Relaxed surfaces of Si3Al4O12 (C2/m)

Miller indices refer to the conventional cell with roughly a = 13.1 Å, b = 2.8 Å, c = 9.7 Å, beta = 107.5°. A slab's termination, or an adsorbate's site, needn't be the most stable one. Unless it was free, the lattice is the bulk crystal's, which may come from another functional.

A (20-1) slab (8 Al, 24 O and 6 Si atoms), relaxed in r2SCAN:
38
Lattice="2.78 0 0 1.39 9.9494 0 0 0 28.4981" pbc="T T F"
O 2.862 2.237 6.93
Si 1.472 2.079 7.764
O 1.472 0.673 8.57
O 1.472 3.206 8.967
Al 0.082 0.019 9.773
Al 2.862 3.285 10.243
O 2.862 8.982 10.261
O 1.472 6.792 10.388
O 2.862 1.534 10.915
Si 2.862 7.451 11.189
O 1.472 3.803 11.293
O 1.472 8.159 12.23
Al 1.472 1.746 12.362
O 2.862 6.037 12.387
Al 1.472 5.086 12.563
O 1.472 0.115 13.067
O 2.862 2.436 13.256
Si 1.472 9.083 13.672
O 1.472 4.3 14.124
O 2.862 8.114 14.351
Si 2.862 3.331 14.803
O 0.082 0.028 15.218
O 1.472 2.349 15.408
Al 2.862 7.328 15.912
Al 1.472 0.719 16.113
O 1.472 6.377 16.088
O 2.862 4.255 16.244
O 2.862 8.611 17.182
Si 1.472 4.962 17.285
O 2.862 0.93 17.56
O 2.862 5.621 18.087
O 1.472 3.432 18.214
Al 1.472 9.129 18.231
Al 2.862 2.445 18.701
O 2.862 9.207 19.507
O 1.472 1.791 19.905
Si 1.472 0.385 20.711
O 0.082 0.227 21.545

A (100) slab (8 Al, 24 O and 6 Si atoms), relaxed in r2SCAN with the first 15 atoms held:
38
Lattice="2.78 0 0 0 9.6069 0 0 0 27.041" pbc="T T F"
O 0 7.16 11.559
Al 0 4.031 11.78
O 0 0.568 11.883
O 1.39 5.146 12.168
Si 1.39 6.775 12.726
O 1.39 8.523 13.232
O 0 3.106 13.389
Si 0 0 13.599
O 0 6.501 13.809
O 1.39 1.084 13.966
Si 1.39 2.832 14.471
O 1.39 4.461 15.03
O 0 9.038 15.315
Al 0 5.576 15.417
O 0 2.447 15.638
O 0 6.872 6.951
O 1.39 1.4 7.088
Si 1.39 7.819 7.408
O 0 9.028 7.493
Si 0 1.26 7.889
O 0 3.01 8.361
O 1.39 7.42 9.109
Al 1.39 3.789 9.179
O 0 0.877 9.544
O 0 4.972 9.737
Al 0 6.723 9.882
Al 1.39 1.065 10.83
O 1.39 2.993 10.894
O 1.39 6.637 16.342
Al 1.39 8.57 16.332
Al 0 2.731 17.395
O 0 4.624 17.451
O 0 8.734 17.647
Al 1.39 5.677 17.958
O 1.39 2.21 18.162
O 0 6.527 18.924
Si 0 8.171 19.168
O 1.39 8.543 19.918
